Relaxed point defects in AlTeBr (P21/c)

Each is one defect in a periodic cell, named by the atoms that it adds and removes. Nearby atoms may have rearranged, and its site needn't be the most stable one. Unless it was free, the lattice is the bulk crystal's, which may come from another functional.

One Br vacancy (Al16Br15Te16, charge +1), loosely relaxed in r2SCAN+rVV10:
47
Lattice="-4.2626 7.2047 -6.9168 -4.2626 -7.2047 -6.9168 -10.9693 7.2047 7.4102" pbc="T T T"
Al -9.5 1.445 -11.06
Te -8.559 -1.029 -10.928
Br -7.94 2.679 -9.937
Br -6.467 6.251 -7.506
Br -6.41 -0.863 -7.427
Al -11.167 2.194 -7.37
Te -10.27 4.689 -7.271
Br -14.112 6.218 -7.2
Te -6.066 -4.556 -6.407
Te -5.878 2.543 -6.332
Al -4.979 5.033 -6.28
Al -4.994 -2.13 -6.155
Br -9.667 0.985 -6.142
Te -13.505 2.493 -6.093
Al -12.595 4.983 -6.015
Al -5.282 1.442 -4.009
Br -8.147 -2.6 -3.887
Te -4.313 -1.026 -3.888
Br -8.119 4.605 -3.942
Al -12.834 1.354 -3.814
Al -12.8 8.606 -3.758
Te -11.863 -1.115 -3.733
Te -11.958 6.075 -3.683
Br -15.821 4.307 -2.897
Br -3.763 2.658 -2.801
Te -7.511 8.314 -2.789
Al -6.657 -1.389 -2.65
Te -7.584 1.098 -2.724
Al -6.62 5.81 -2.711
Br -11.423 2.593 -2.511
Br -11.305 9.801 -2.519
Te -15.112 8.249 -2.446
Al -14.103 5.836 -2.162
Al -15.198 2.793 -0.901
Al -6.897 2.184 -0.425
Te -5.981 4.682 -0.409
Br -9.819 6.206 -0.324
Al -14.503 9.38 -0.116
Te -13.546 11.873 -0.012
Te -13.532 4.57 0.092
Br -5.42 0.966 0.824
Te -9.211 2.51 0.864
Al -8.29 5.003 0.878
Br -13.005 8.115 1.059
Br -11.398 4.448 3.369
Te -10.903 8.052 4.313
Al -9.829 5.631 4.537

One Br vacancy (Al16Br15Te16, charge -1), relaxed in r2SCAN+rVV10:
47
Lattice="-4.2626 7.2047 -6.9168 -4.2626 -7.2047 -6.9168 -10.9693 7.2047 7.4102" pbc="T T T"
Al -9.568 1.494 -10.953
Te -8.601 -1.009 -10.93
Br -8.013 2.632 -9.704
Br -6.461 -1.005 -7.53
Br -6.563 6.182 -7.53
Al -11.168 2.19 -7.295
Te -10.294 4.699 -7.294
Br -14.123 6.237 -7.246
Al -4.934 -2.278 -6.368
Te -5.907 -4.704 -6.324
Te -5.845 2.54 -6.312
Al -5 5.062 -6.298
Br -9.617 0.995 -6.116
Te -13.473 2.53 -6.016
Al -12.614 5.036 -6.013
Te -4.374 -1.105 -4.022
Al -5.196 1.412 -4.019
Br -8.141 4.614 -3.917
Br -8.246 -2.599 -3.842
Te -11.992 -1.08 -3.74
Al -12.895 1.431 -3.672
Br -15.795 4.644 -3.703
Te -11.98 6.116 -3.703
Al -12.857 8.615 -3.742
Br -3.708 2.626 -2.787
Al -6.653 -1.425 -2.707
Te -7.51 1.091 -2.727
Al -6.622 5.816 -2.698
Te -7.57 8.292 -2.673
Br -11.248 2.591 -2.576
Te -15.161 8.284 -2.471
Br -11.343 9.813 -2.517
Al -14.293 5.751 -2.368
Al -6.904 2.191 -0.415
Te -6.008 4.692 -0.389
Br -9.857 6.214 -0.356
Al -14.489 9.432 -0.174
Te -13.676 11.97 -0.188
Te -13.601 4.617 -0.146
Al -14.104 1.721 0.328
Br -5.404 1.001 0.829
Te -9.223 2.526 0.859
Al -8.338 5.037 0.874
Br -12.977 8.31 1.116
Br -11.556 4.573 3.211
Al -10.092 5.859 4.405
Te -10.862 8.335 4.565
